Relaxed structures from a DFT study of the fcc Rh(111) / 7 atomic planes of Ta-terminated rock-salt TaN(111) / fcc Cu(111) junction

They can include metastable forms and reference structures, such as a clean host or a free molecule. Learned potentials proposed many of the starting structures, and made any amorphous part.

The stack (Cu65N27Rh60Ta36), relaxed in r2SCAN under constraints:
188
Lattice="9.2132 0 0 -4.6066 7.9789 0 0 0 43" pbc="T T F"
Rh 3.071 0 6.5
Rh 7.678 0 6.5
Rh 0.768 1.33 6.5
Rh 5.374 1.33 6.5
Rh -1.536 2.66 6.5
Rh 3.071 2.66 6.5
Rh 0.768 3.989 6.5
Rh 5.374 3.989 6.5
Rh -1.536 5.319 6.5
Rh 3.071 5.319 6.5
Rh -3.839 6.649 6.5
Rh 0.768 6.649 6.5
Rh 1.536 0 8.707
Rh 6.142 0 8.707
Rh -0.768 1.33 8.707
Rh 3.839 1.33 8.707
Rh 1.536 2.66 8.707
Rh 6.142 2.66 8.707
Rh -0.768 3.989 8.707
Rh 3.839 3.989 8.707
Rh -3.071 5.319 8.707
Rh 1.536 5.319 8.707
Rh -0.768 6.649 8.707
Rh 3.839 6.649 8.707
Rh 2.304 1.331 10.886
Rh 6.909 1.337 10.887
Rh 0.004 2.658 10.886
Rh 4.601 2.658 10.886
Rh -2.304 3.99 10.886
Rh 2.302 3.996 10.886
Rh -0.005 5.318 10.886
Rh 4.611 5.317 10.885
Rh -2.304 6.656 10.885
Rh 2.302 6.651 10.886
Rh 0.005 7.977 10.886
Rh 4.601 7.978 10.886
Rh 3.1 0.015 13.093
Rh 7.65 0.017 13.094
Rh 0.769 1.294 13.094
Rh 5.374 1.328 13.101
Rh -1.502 2.675 13.098
Rh 3.043 2.677 13.1
Rh 0.768 3.989 13.094
Rh 5.374 3.956 13.091
Rh -1.564 5.334 13.096
Rh 3.101 5.337 13.093
Rh -3.838 6.648 13.099
Rh 0.767 6.614 13.099
Rh 1.59 5.282 15.35
Rh 6.076 5.288 15.348
Rh 3.845 6.721 15.348
Rh -3.014 7.938 15.345
Rh 3.848 1.413 15.364
Rh 1.472 2.628 15.356
Rh 6.212 2.61 15.354
Rh 3.827 4 15.446
Rh -0.763 4.055 15.353
Rh 1.457 7.943 15.366
Rh -0.756 1.333 15.456
Rh -0.775 6.635 15.454
Ta 3.817 0.364 17.548
Ta 5.32 3.174 17.531
Ta 0.743 0.457 17.579
Ta 7 0.45 17.553
Ta -0.728 3.066 17.584
Ta 2.324 3.159 17.575
Ta 3.852 5.728 17.575
Ta -2.28 5.785 17.581
Ta 0.713 5.751 17.573
N 5.391 1.327 18.645
N 2.339 1.388 18.74
N 6.927 3.93 18.738
N 2.248 6.653 18.745
N 5.371 6.643 18.94
N -0.76 1.319 19.021
N 0.764 3.99 18.973
N 3.84 4 19.017
N -0.784 6.627 19.022
Ta 3.942 2.109 20.123
Ta 6.796 2.175 20.139
Ta 0.892 2.119 20.239
Ta -0.921 4.791 20.24
Ta 5.527 4.769 20.209
Ta 3.682 7.44 20.208
Ta 0.778 7.639 20.15
Ta -2.317 7.716 20.186
Ta 2.303 5.044 20.251
N 2.428 3.17 21.283
N -0.768 2.982 21.42
N 0.656 0.302 21.503
N 4.039 5.716 21.466
N 0.6 5.784 21.454
N -2.321 5.942 21.46
N 3.845 0.395 21.602
N 6.912 0.492 21.607
N 5.296 3.051 21.598
Ta -2.28 4.055 22.64
Ta 2.325 6.506 22.614
Ta 2.185 1.441 22.666
Ta 0.827 3.908 22.728
Ta -0.655 1.374 22.818
Ta 3.69 4.033 22.766
Ta 5.319 1.302 22.92
Ta -3.781 6.59 22.884
Ta -0.837 6.566 22.887
N 6.923 2.237 23.967
N 5.303 4.753 24.03
N 0.828 7.427 23.982
N 3.77 7.514 23.96
N -2.29 7.709 24.023
N 3.738 2.251 24.052
N -0.694 4.72 24.063
N 2.217 4.851 24.15
N 0.819 2.261 24.208
Ta -2.322 5.744 25.153
Ta 0.726 0.376 25.301
Ta 3.898 0.426 25.288
Ta 6.893 0.429 25.285
Ta 5.397 3.064 25.328
Ta 3.796 5.793 25.308
Ta -0.838 3.014 25.37
Ta 0.712 5.789 25.358
Ta 2.349 3.098 25.483
Cu 6.682 4.277 27.412
Cu -1.009 6.292 27.418
Cu -3.552 6.581 27.4
Cu 2.505 0.586 27.459
Cu 0.223 1.597 27.55
Cu 6.987 1.885 27.48
Cu 4.476 2.027 27.533
Cu 0.011 4.053 27.528
Cu 4.216 4.474 27.484
Cu 2.026 5.498 27.547
Cu 3.441 7.5 27.462
Cu 0.905 7.759 27.463
Cu 2.21 3.015 27.93
Cu -1.588 3.278 29.537
Cu -2.358 5.715 29.535
Cu 4.356 6.249 29.526
Cu -0.635 7.598 29.53
Cu 1.424 0.168 29.591
Cu 8.231 0.806 29.602
Cu 5.791 1.371 29.596
Cu 5.161 3.773 29.594
Cu 0.166 5.213 29.623
Cu 1.924 6.954 29.599
Cu 3.307 1.969 29.742
Cu 2.651 4.487 29.74
Cu 0.771 2.661 29.76
Cu 7.212 1.835 31.649
Cu 6.518 4.279 31.64
Cu -0.957 6.135 31.648
Cu -3.432 6.711 31.64
Cu 3.322 7.33 31.648
Cu 0.816 7.951 31.648
Cu 2.927 0.557 31.68
Cu 0.456 1.188 31.69
Cu 4.746 2.423 31.685
Cu 2.248 3.043 31.716
Cu -0.25 3.705 31.687
Cu 4.063 4.878 31.678
Cu 1.544 5.521 31.69
Cu 6.846 0.384 33.709
Cu 4.365 0.998 33.709
Cu 1.885 1.612 33.709
Cu -0.596 2.225 33.709
Cu 6.137 2.839 33.709
Cu 3.657 3.453 33.709
Cu 1.176 4.067 33.709
Cu -1.304 4.68 33.709
Cu 5.428 5.294 33.709
Cu 2.948 5.908 33.709
Cu 0.467 6.522 33.709
Cu -2.013 7.135 33.709
Cu 4.72 7.749 33.709
Cu 1.53 0.179 35.758
Cu 8.263 0.793 35.758
Cu 5.783 1.407 35.758
Cu 3.302 2.021 35.758
Cu 0.822 2.634 35.758
Cu -1.659 3.248 35.758
Cu 5.074 3.862 35.758
Cu 2.593 4.476 35.758
Cu 0.113 5.09 35.758
Cu -2.368 5.703 35.758
Cu 4.365 6.317 35.758
Cu 1.885 6.931 35.758
Cu -0.596 7.545 35.758

The stack (Cu63N27Rh60Ta36), relaxed in r2SCAN under constraints:
186
Lattice="9.2132 0 0 -4.6066 7.9789 0 0 0 43" pbc="T T F"
Rh 3.071 0 6.5
Rh 7.678 0 6.5
Rh 0.768 1.33 6.5
Rh 5.374 1.33 6.5
Rh -1.536 2.66 6.5
Rh 3.071 2.66 6.5
Rh 0.768 3.989 6.5
Rh 5.374 3.989 6.5
Rh -1.536 5.319 6.5
Rh 3.071 5.319 6.5
Rh -3.839 6.649 6.5
Rh 0.768 6.649 6.5
Rh 1.536 0 8.707
Rh 6.142 0 8.707
Rh -0.768 1.33 8.707
Rh 3.839 1.33 8.707
Rh 1.536 2.66 8.707
Rh 6.142 2.66 8.707
Rh -0.768 3.989 8.707
Rh 3.839 3.989 8.707
Rh -3.071 5.319 8.707
Rh 1.536 5.319 8.707
Rh -0.768 6.649 8.707
Rh 3.839 6.649 8.707
Rh 2.303 1.337 10.886
Rh 6.91 1.331 10.886
Rh -0.005 2.658 10.885
Rh 4.611 2.658 10.885
Rh -2.304 3.996 10.886
Rh 2.303 3.99 10.885
Rh 0.004 5.317 10.883
Rh 4.602 5.318 10.885
Rh -2.303 6.65 10.886
Rh 2.303 6.656 10.885
Rh -4.602 7.977 10.884
Rh -0.005 7.978 10.886
Rh 3.041 0.016 13.094
Rh 7.708 0.016 13.095
Rh 0.768 1.329 13.096
Rh 5.372 1.295 13.095
Rh 3.102 2.676 13.096
Rh 7.647 2.675 13.095
Rh 0.767 3.954 13.093
Rh 5.373 3.989 13.096
Rh -1.504 5.335 13.095
Rh 3.042 5.335 13.092
Rh 0.768 6.649 13.093
Rh 5.374 6.616 13.095
Rh -3.007 5.274 15.349
Rh 1.468 5.285 15.341
Rh 1.598 7.933 15.349
Rh -0.76 1.401 15.356
Rh 1.6 2.615 15.353
Rh 6.07 2.623 15.361
Rh -0.764 3.985 15.446
Rh 3.848 4.063 15.362
Rh 3.84 6.645 15.45
Rh -0.76 6.721 15.357
Rh -3.139 7.944 15.356
Rh 3.837 1.321 15.454
Ta 5.321 0.444 17.56
Ta 8.474 0.379 17.57
Ta 2.35 0.453 17.579
Ta 3.851 3.046 17.572
Ta 0.723 3.118 17.561
Ta 6.966 3.123 17.56
Ta -0.736 5.7 17.56
Ta 2.348 5.78 17.561
Ta 5.319 5.768 17.558
N 6.915 1.291 18.68
N 2.309 3.948 18.729
N -2.293 6.589 18.696
N 0.78 1.34 18.916
N 5.408 3.992 18.883
N 0.785 6.649 18.909
N 3.8 1.371 19.016
N -0.79 4.003 19.022
N 3.805 6.674 19.021
Ta 5.494 2.158 20.097
Ta 3.774 4.814 20.126
Ta -3.713 7.464 20.131
Ta -0.885 7.498 20.11
Ta -0.905 2.135 20.162
Ta 0.901 4.787 20.159
Ta 2.279 2.355 20.293
Ta -2.323 5.015 20.267
Ta 2.283 7.702 20.253
N 4.004 3.117 21.442
N -0.576 5.816 21.383
N 2.322 5.831 21.439
N 8.618 0.439 21.474
N 2.279 0.472 21.506
N 5.184 0.488 21.484
N 0.532 3.116 21.482
N 6.861 3.156 21.471
N 5.172 5.808 21.536
Ta 2.26 3.939 22.605
Ta 6.909 1.287 22.652
Ta -0.916 4.171 22.726
Ta -2.283 6.553 22.654
Ta 0.804 1.454 22.829
Ta 3.727 1.465 22.795
Ta 5.402 4.068 22.826
Ta 0.835 6.741 22.785
Ta 3.677 6.781 22.829
N -3.811 7.54 23.891
N -0.907 2.327 23.975
N 0.761 4.898 23.958
N 3.787 4.874 23.977
N -0.806 7.651 23.984
N 5.351 2.261 24.081
N 2.38 2.378 24.158
N -2.388 4.855 24.182
N 2.109 7.755 24.19
Ta 2.225 0.496 25.249
Ta 8.415 0.513 25.193
Ta 0.734 3.147 25.197
Ta -0.829 5.829 25.188
Ta 2.258 5.862 25.212
Ta 5.295 5.863 25.261
Ta 5.239 0.534 25.53
Ta 6.878 3.099 25.506
Ta 3.842 3.231 25.504
Cu 7.169 0.278 27.43
Cu -0.057 1.966 27.365
Cu 1.861 4.025 27.365
Cu -0.653 4.387 27.353
Cu 3.674 5.721 27.388
Cu 0.919 6.393 27.368
Cu -1.478 7.088 27.367
Cu -3.907 7.59 27.36
Cu 2.695 1.697 27.452
Cu 5.326 2.295 27.521
Cu 6.137 4.869 27.457
Cu 2.114 0.079 29.43
Cu 8.818 0.608 29.435
Cu 1.371 2.506 29.414
Cu -1.11 3.075 29.403
Cu 3.222 4.286 29.416
Cu 0.704 4.936 29.432
Cu -1.725 5.575 29.422
Cu 5.007 6.147 29.441
Cu 2.475 6.728 29.413
Cu 0.001 7.439 29.41
Cu 6.364 1.25 29.513
Cu 3.916 1.88 29.528
Cu 5.676 3.695 29.527
Cu 3.532 0.427 31.503
Cu 1.047 1.054 31.483
Cu 7.8 1.67 31.501
Cu 5.312 2.28 31.539
Cu 2.806 2.894 31.495
Cu 0.333 3.512 31.483
Cu -2.119 4.139 31.495
Cu 4.589 4.744 31.505
Cu 2.12 5.338 31.483
Cu -0.349 5.974 31.485
Cu -2.836 6.584 31.484
Cu 3.89 7.183 31.483
Cu 1.416 7.788 31.493
Cu 7.42 0.239 33.533
Cu 4.939 0.852 33.533
Cu 2.459 1.466 33.533
Cu -0.021 2.08 33.533
Cu 6.711 2.694 33.533
Cu 4.231 3.307 33.533
Cu 1.75 3.921 33.533
Cu -0.73 4.535 33.533
Cu 6.003 5.149 33.533
Cu 3.522 5.762 33.533
Cu 1.042 6.376 33.533
Cu -1.439 6.99 33.533
Cu -3.919 7.604 33.533
Cu 2.105 0.034 35.582
Cu 8.837 0.648 35.582
Cu 6.357 1.261 35.582
Cu 3.876 1.875 35.582
Cu 1.396 2.489 35.582
Cu -1.085 3.103 35.582
Cu 5.648 3.716 35.582
Cu 3.168 4.33 35.582
Cu 0.687 4.944 35.582
Cu -1.793 5.558 35.582
Cu 4.939 6.172 35.582
Cu 2.459 6.785 35.582
Cu -0.022 7.399 35.582

The stack (Cu65N27Rh59Ta36), relaxed in r2SCAN under constraints:
187
Lattice="9.2132 0 0 -4.6066 7.9789 0 0 0 43" pbc="T T F"
Rh 3.071 0 6.5
Rh 7.678 0 6.5
Rh 0.768 1.33 6.5
Rh 5.374 1.33 6.5
Rh -1.536 2.66 6.5
Rh 3.071 2.66 6.5
Rh 0.768 3.989 6.5
Rh 5.374 3.989 6.5
Rh -1.536 5.319 6.5
Rh 3.071 5.319 6.5
Rh -3.839 6.649 6.5
Rh 0.768 6.649 6.5
Rh 1.536 0 8.707
Rh 6.142 0 8.707
Rh -0.768 1.33 8.707
Rh 3.839 1.33 8.707
Rh 1.536 2.66 8.707
Rh 6.142 2.66 8.707
Rh -0.768 3.989 8.707
Rh 3.839 3.989 8.707
Rh -3.071 5.319 8.707
Rh 1.536 5.319 8.707
Rh -0.768 6.649 8.707
Rh 3.839 6.649 8.707
Rh 4.611 -0.001 10.886
Rh 9.207 0.005 10.879
Rh 2.309 1.332 10.879
Rh 6.903 1.338 10.904
Rh -0.005 2.657 10.88
Rh 4.611 2.657 10.894
Rh -2.302 3.987 10.896
Rh 2.306 3.992 10.883
Rh -0.002 5.315 10.88
Rh 4.607 5.314 10.879
Rh -2.306 6.652 10.877
Rh 2.299 6.658 10.885
Rh 3.107 0.012 13.087
Rh 7.674 0.026 13.09
Rh 0.775 1.32 13.083
Rh 3.078 2.676 13.085
Rh 0.745 3.96 13.073
Rh 5.4 3.964 13.112
Rh -1.531 5.344 13.077
Rh 3.085 5.331 13.094
Rh 0.78 6.637 13.106
Rh 5.354 6.627 13.069
Rh 5.387 1.348 13.171
Rh 7.663 2.654 13.163
Rh 1.554 5.226 15.24
Rh -3.056 7.913 15.169
Rh -0.855 4.009 15.336
Rh 3.816 1.388 15.396
Rh 1.515 2.633 15.381
Rh 3.905 4.02 15.351
Rh 6.122 5.293 15.378
Rh -0.719 6.678 15.433
Rh 3.804 6.673 15.38
Rh 1.535 7.974 15.385
Rh -0.739 1.384 15.48
Ta 6.122 2.588 15.974
Ta 1.358 0.498 17.484
Ta -0.061 3.127 17.544
Ta 2.975 3.121 17.517
Ta -1.67 5.612 17.518
Ta 4.613 5.665 17.536
Ta 1.397 5.912 17.543
Ta 4.601 0.427 17.658
Ta 7.524 0.388 17.672
N 6.06 2.015 17.971
N 2.925 1.4 18.78
N 1.45 3.991 18.799
N 2.967 6.514 18.832
N -3.061 6.725 18.766
N -0.037 1.439 18.898
N -1.494 4.037 18.912
N 4.368 4.04 18.888
N -0.165 6.607 18.888
Ta 4.691 2.205 19.882
Ta 7.404 2.179 19.869
Ta 4.5 7.523 19.898
Ta 6.034 4.855 19.956
Ta 1.44 7.631 20.066
Ta -1.571 7.698 20.119
Ta 1.501 2.236 20.244
Ta 0.02 4.878 20.211
Ta 2.828 4.852 20.196
N -1.691 5.808 21.215
N 1.328 0.299 21.346
N -0.276 3.035 21.269
N 4.506 5.803 21.315
N 7.649 0.459 21.393
N 3.252 3.125 21.361
N 6.092 3.125 21.381
N 4.61 0.484 21.464
N 1.519 5.974 21.512
Ta 2.915 1.365 22.482
Ta 1.466 3.98 22.526
Ta 0.027 1.429 22.634
Ta -1.543 4.127 22.674
Ta 4.64 4.083 22.73
Ta -0.176 6.518 22.664
Ta -3.123 6.554 22.705
Ta 6.149 1.388 22.785
Ta 3.106 6.674 22.793
N 4.463 2.209 23.847
N 2.913 4.812 23.899
N 1.415 7.519 23.856
N -1.561 7.627 23.867
N 1.522 2.286 23.955
N 7.765 2.314 23.977
N 0.035 4.792 24.018
N 4.68 7.674 23.956
N 6.218 4.829 24.12
Ta 4.564 5.782 25.043
Ta 7.632 0.431 25.153
Ta 1.594 0.491 25.216
Ta 4.61 0.485 25.195
Ta 6.09 3.011 25.17
Ta 3.095 3.131 25.236
Ta 1.508 5.84 25.206
Ta -1.536 5.851 25.204
Ta 0.011 3.087 25.383
Cu -2.247 4.131 27.33
Cu 4.425 4.35 27.294
Cu -3.268 6.397 27.273
Cu 3.426 6.694 27.291
Cu 0.238 0.726 27.373
Cu 7.202 1.698 27.407
Cu 4.736 1.964 27.372
Cu 1.972 4.602 27.397
Cu -0.248 5.615 27.446
Cu 1.201 7.595 27.363
Cu -1.358 7.867 27.373
Cu 2.226 2.132 27.453
Cu -0.015 3.172 27.835
Cu 5.37 3.371 29.417
Cu 4.606 5.804 29.406
Cu 2.114 6.362 29.424
Cu -2.889 7.683 29.413
Cu 8.387 0.261 29.482
Cu 5.985 0.92 29.489
Cu 3.536 1.461 29.499
Cu 2.903 3.866 29.486
Cu -2.086 5.285 29.458
Cu -0.319 7.054 29.502
Cu 1.038 2.059 29.634
Cu -1.476 2.763 29.628
Cu 0.412 4.607 29.645
Cu 3.917 2.931 31.54
Cu 5.666 4.786 31.505
Cu 3.192 5.388 31.509
Cu -1.785 6.636 31.531
Cu 4.95 7.228 31.509
Cu 2.459 7.831 31.538
Cu 4.603 0.482 31.562
Cu 2.138 1.073 31.572
Cu -0.379 1.688 31.587
Cu 6.347 2.319 31.573
Cu 1.438 3.542 31.587
Cu -1.077 4.186 31.583
Cu 0.713 6.033 31.579
Cu 3.193 0.073 33.594
Cu 0.713 0.686 33.594
Cu 7.445 1.3 33.594
Cu 4.965 1.914 33.594
Cu 2.484 2.528 33.594
Cu 0.004 3.141 33.594
Cu 6.737 3.755 33.594
Cu 4.256 4.369 33.594
Cu 1.776 4.983 33.594
Cu -0.705 5.596 33.594
Cu -3.185 6.21 33.594
Cu 3.547 6.824 33.594
Cu 1.067 7.438 33.594
Cu 8.508 0.277 35.642
Cu 6.028 0.891 35.642
Cu 3.547 1.505 35.642
Cu 1.067 2.118 35.642
Cu -1.413 2.732 35.642
Cu 5.319 3.346 35.642
Cu 2.839 3.96 35.642
Cu 0.358 4.573 35.642
Cu -2.122 5.187 35.642
Cu 4.611 5.801 35.642
Cu 2.13 6.415 35.642
Cu -0.35 7.029 35.642
Cu -2.831 7.642 35.642

One of the parted halves (Rh60), relaxed in r2SCAN with the first 24 atoms held:
60
Lattice="9.2132 0 0 -4.6066 7.9789 0 0 0 43" pbc="T T F"
Rh 3.071 0 6.5
Rh 7.678 0 6.5
Rh 0.768 1.33 6.5
Rh 5.374 1.33 6.5
Rh -1.536 2.66 6.5
Rh 3.071 2.66 6.5
Rh 0.768 3.989 6.5
Rh 5.374 3.989 6.5
Rh -1.536 5.319 6.5
Rh 3.071 5.319 6.5
Rh -3.839 6.649 6.5
Rh 0.768 6.649 6.5
Rh 1.536 0 8.707
Rh 6.142 0 8.707
Rh -0.768 1.33 8.707
Rh 3.839 1.33 8.707
Rh 1.536 2.66 8.707
Rh 6.142 2.66 8.707
Rh -0.768 3.989 8.707
Rh 3.839 3.989 8.707
Rh -3.071 5.319 8.707
Rh 1.536 5.319 8.707
Rh -0.768 6.649 8.707
Rh 3.839 6.649 8.707
Rh 2.304 1.329 10.906
Rh 6.91 1.329 10.906
Rh 0 2.659 10.906
Rh 4.607 2.659 10.906
Rh -2.303 3.988 10.906
Rh 2.304 3.989 10.906
Rh 0 5.318 10.906
Rh 4.607 5.318 10.906
Rh -2.303 6.648 10.906
Rh 2.304 6.648 10.906
Rh -4.606 7.978 10.906
Rh 0 7.978 10.906
Rh 0.769 1.328 13.109
Rh 5.375 1.328 13.109
Rh -1.534 2.657 13.11
Rh 3.072 2.657 13.109
Rh 0.769 3.987 13.109
Rh 5.376 3.987 13.109
Rh -1.534 5.317 13.109
Rh 3.072 5.317 13.109
Rh -3.838 6.647 13.11
Rh 0.769 6.647 13.109
Rh -1.534 7.977 13.109
Rh 3.072 7.977 13.11
Rh -0.766 1.326 15.277
Rh 3.841 1.326 15.277
Rh 1.538 2.655 15.277
Rh 6.144 2.655 15.277
Rh -0.765 3.985 15.277
Rh 3.841 3.985 15.277
Rh -3.069 5.315 15.277
Rh 1.538 5.315 15.276
Rh -0.765 6.645 15.277
Rh 3.841 6.645 15.277
Rh -3.069 7.975 15.277
Rh 1.538 7.975 15.277

One of the parted halves (Cu65N27Ta36), relaxed in r2SCAN with the first 26 atoms held:
128
Lattice="9.2132 0 0 -4.6066 7.9789 0 0 0 43" pbc="T T F"
Cu 3.193 0.073 33.594
Cu 0.713 0.686 33.594
Cu 7.445 1.3 33.594
Cu 4.965 1.914 33.594
Cu 2.484 2.528 33.594
Cu 0.004 3.141 33.594
Cu 6.737 3.755 33.594
Cu 4.256 4.369 33.594
Cu 1.776 4.983 33.594
Cu -0.705 5.596 33.594
Cu -3.185 6.21 33.594
Cu 3.547 6.824 33.594
Cu 1.067 7.438 33.594
Cu 8.508 0.277 35.642
Cu 6.028 0.891 35.642
Cu 3.547 1.505 35.642
Cu 1.067 2.118 35.642
Cu -1.413 2.732 35.642
Cu 5.319 3.346 35.642
Cu 2.839 3.96 35.642
Cu 0.358 4.573 35.642
Cu -2.122 5.187 35.642
Cu 4.611 5.801 35.642
Cu 2.13 6.415 35.642
Cu -0.35 7.029 35.642
Cu -2.831 7.642 35.642
Ta 1.361 0.429 17.528
Ta -0.128 3.09 17.543
Ta 2.895 3.109 17.523
Ta -1.69 5.707 17.53
Ta 1.4 5.699 17.521
Ta 4.441 0.408 17.552
Ta 7.616 0.445 17.591
Ta 6.057 3.141 17.588
Ta 4.471 5.746 17.707
N 5.931 1.268 18.665
N 2.903 1.327 18.784
N 0 1.389 18.842
N 4.456 3.76 18.792
N -1.539 4.049 18.844
N -0.141 6.601 18.78
N 2.745 6.722 18.79
N 1.405 3.976 18.858
N -2.947 6.784 18.869
Ta 7.496 2.171 19.89
Ta 3.04 4.917 19.928
Ta 5.977 4.902 19.907
Ta 4.493 7.475 19.908
Ta 4.492 2.067 20.11
Ta 1.302 7.596 20.11
Ta 1.533 2.243 20.24
Ta -0.031 4.966 20.233
Ta -1.496 7.623 20.183
N -0.206 3.053 21.147
N 1.323 0.352 21.312
N 7.621 0.475 21.341
N 6.084 3.132 21.337
N -1.775 5.715 21.311
N 4.55 5.792 21.342
N 3.142 3.266 21.401
N 1.665 5.829 21.407
N 4.723 0.565 21.649
Ta 2.961 1.347 22.513
Ta -0.086 6.622 22.512
Ta 1.379 3.95 22.576
Ta -0.028 1.512 22.679
Ta -1.448 3.969 22.679
Ta -3.128 6.677 22.744
Ta 6.257 1.466 22.824
Ta 4.622 4.101 22.78
Ta 3.126 6.709 22.781
N 1.445 7.554 23.85
N 4.503 2.223 23.851
N 2.89 4.85 23.875
N -1.508 7.599 23.874
N 1.57 2.292 23.982
N 6.318 4.875 23.984
N 0.029 4.956 23.983
N 4.671 7.782 23.99
N 7.823 2.346 24.198
Ta 4.624 5.833 24.991
Ta 7.643 0.438 25.173
Ta 1.642 0.506 25.239
Ta 4.621 0.515 25.188
Ta 6.092 3.12 25.162
Ta 3.146 3.186 25.233
Ta -1.528 5.901 25.238
Ta 1.557 5.896 25.24
Ta 0.118 3.234 25.335
Cu -2.25 4.138 27.346
Cu 4.424 4.379 27.287
Cu -3.26 6.407 27.286
Cu 3.423 6.687 27.286
Cu 0.238 0.727 27.36
Cu 7.176 1.692 27.433
Cu 4.742 1.989 27.364
Cu 2.24 2.151 27.44
Cu 1.958 4.601 27.421
Cu 1.191 7.601 27.377
Cu -1.342 7.875 27.382
Cu -0.246 5.605 27.453
Cu -0.046 3.133 27.796
Cu 5.371 3.38 29.413
Cu 4.606 5.813 29.408
Cu 2.112 6.358 29.422
Cu -2.891 7.694 29.411
Cu 8.384 0.269 29.478
Cu 5.977 0.922 29.506
Cu 3.539 1.464 29.495
Cu 2.912 3.869 29.492
Cu -2.086 5.295 29.463
Cu -0.318 7.05 29.507
Cu 1.041 2.07 29.622
Cu -1.477 2.768 29.634
Cu 0.409 4.583 29.628
Cu 3.92 2.93 31.542
Cu 5.666 4.788 31.506
Cu 3.193 5.39 31.51
Cu -1.787 6.641 31.533
Cu 4.95 7.232 31.508
Cu 2.459 7.83 31.538
Cu 4.601 0.481 31.566
Cu 2.137 1.077 31.568
Cu -0.375 1.691 31.585
Cu 6.346 2.321 31.576
Cu 1.44 3.545 31.585
Cu -1.077 4.191 31.583
Cu 0.713 6.026 31.571

One of the parted halves (N27Rh59Ta36), relaxed in r2SCAN with the first 24 atoms held:
122
Lattice="9.2132 0 0 -4.6066 7.9789 0 0 0 43" pbc="T T F"
Rh 3.071 0 6.5
Rh 7.678 0 6.5
Rh 0.768 1.33 6.5
Rh 5.374 1.33 6.5
Rh -1.536 2.66 6.5
Rh 3.071 2.66 6.5
Rh 0.768 3.989 6.5
Rh 5.374 3.989 6.5
Rh -1.536 5.319 6.5
Rh 3.071 5.319 6.5
Rh -3.839 6.649 6.5
Rh 0.768 6.649 6.5
Rh 1.536 0 8.707
Rh 6.142 0 8.707
Rh -0.768 1.33 8.707
Rh 3.839 1.33 8.707
Rh 1.536 2.66 8.707
Rh 6.142 2.66 8.707
Rh -0.768 3.989 8.707
Rh 3.839 3.989 8.707
Rh -3.071 5.319 8.707
Rh 1.536 5.319 8.707
Rh -0.768 6.649 8.707
Rh 3.839 6.649 8.707
Rh 4.608 0 10.887
Rh 9.208 0.005 10.88
Rh 2.311 1.333 10.881
Rh 6.901 1.336 10.903
Rh -0.004 2.656 10.875
Rh 4.611 2.658 10.896
Rh 2.307 3.991 10.884
Rh 6.91 3.986 10.899
Rh -0.001 5.315 10.879
Rh 4.603 5.314 10.878
Rh -2.307 6.653 10.877
Rh 2.299 6.659 10.885
Rh 3.092 0.013 13.094
Rh 7.678 0.024 13.091
Rh 0.777 1.321 13.081
Rh 3.086 2.678 13.089
Rh 0.746 3.957 13.067
Rh 5.4 3.965 13.121
Rh -1.529 5.345 13.071
Rh 3.075 5.329 13.103
Rh 0.779 6.639 13.099
Rh 5.349 6.62 13.066
Rh 5.381 1.347 13.178
Rh 7.66 2.656 13.151
Rh -3.082 7.912 15.181
Rh -0.854 4.012 15.333
Rh 1.533 5.226 15.255
Rh 6.149 0.006 15.373
Rh -0.727 1.394 15.432
Rh 3.803 1.387 15.443
Rh 1.536 2.635 15.367
Rh 3.905 4.031 15.359
Rh 6.129 5.297 15.371
Rh -0.72 6.698 15.384
Rh 3.784 6.666 15.397
Ta 6.151 2.596 15.937
Ta 1.554 0.539 17.5
Ta 0.08 3.153 17.513
Ta -1.593 5.659 17.49
Ta 1.573 5.987 17.541
Ta 7.643 0.421 17.644
Ta 3.105 3.148 17.552
Ta 4.744 5.715 17.561
Ta 4.706 0.454 17.669
N 6.124 2.04 17.932
N 1.569 4.064 18.749
N 0.124 1.465 18.849
N -0.041 6.599 18.813
N -2.915 6.779 18.828
N 3.089 1.407 18.875
N -1.353 4.105 18.881
N 4.514 4.095 18.91
N 3.13 6.581 18.873
Ta 7.524 2.21 19.795
Ta 4.844 2.261 19.899
Ta 4.646 7.614 19.927
Ta 6.194 4.891 19.963
Ta 1.576 7.634 20.11
Ta 1.646 2.374 20.246
Ta 0.164 4.938 20.196
Ta 2.941 4.882 20.172
Ta -1.305 7.647 20.199
N -0.231 3.004 21.013
N 1.556 0.42 21.321
N -1.593 5.806 21.323
N 7.818 0.52 21.416
N 3.39 3.212 21.426
N 6.264 3.201 21.41
N 4.705 5.861 21.395
N 4.822 0.689 21.487
N 1.793 6.007 21.588
Ta 3.103 1.442 22.55
Ta 0.038 6.733 22.522
Ta 0.242 1.652 22.593
Ta -1.153 4.094 22.596
Ta 1.627 4.09 22.652
Ta 6.365 1.485 22.8
Ta 4.79 4.148 22.827
Ta -2.989 6.73 22.807
Ta 3.321 6.766 22.872
N 4.675 2.272 23.92
N -2.692 4.906 23.9
N 3.077 4.904 23.945
N 1.602 7.605 23.905
N -1.327 7.708 23.911
N -4.391 7.923 23.931
N -1.268 2.41 23.972
N 1.771 2.355 24.008
N 0.208 5.076 23.983
Ta 7.836 0.567 25.148
Ta 6.297 3.239 25.148
Ta 4.824 5.91 25.066
Ta 1.765 0.56 25.204
Ta 4.833 0.592 25.219
Ta 0.199 3.241 25.212
Ta 3.327 3.256 25.235
Ta -1.351 5.927 25.194
Ta 1.755 5.943 25.232
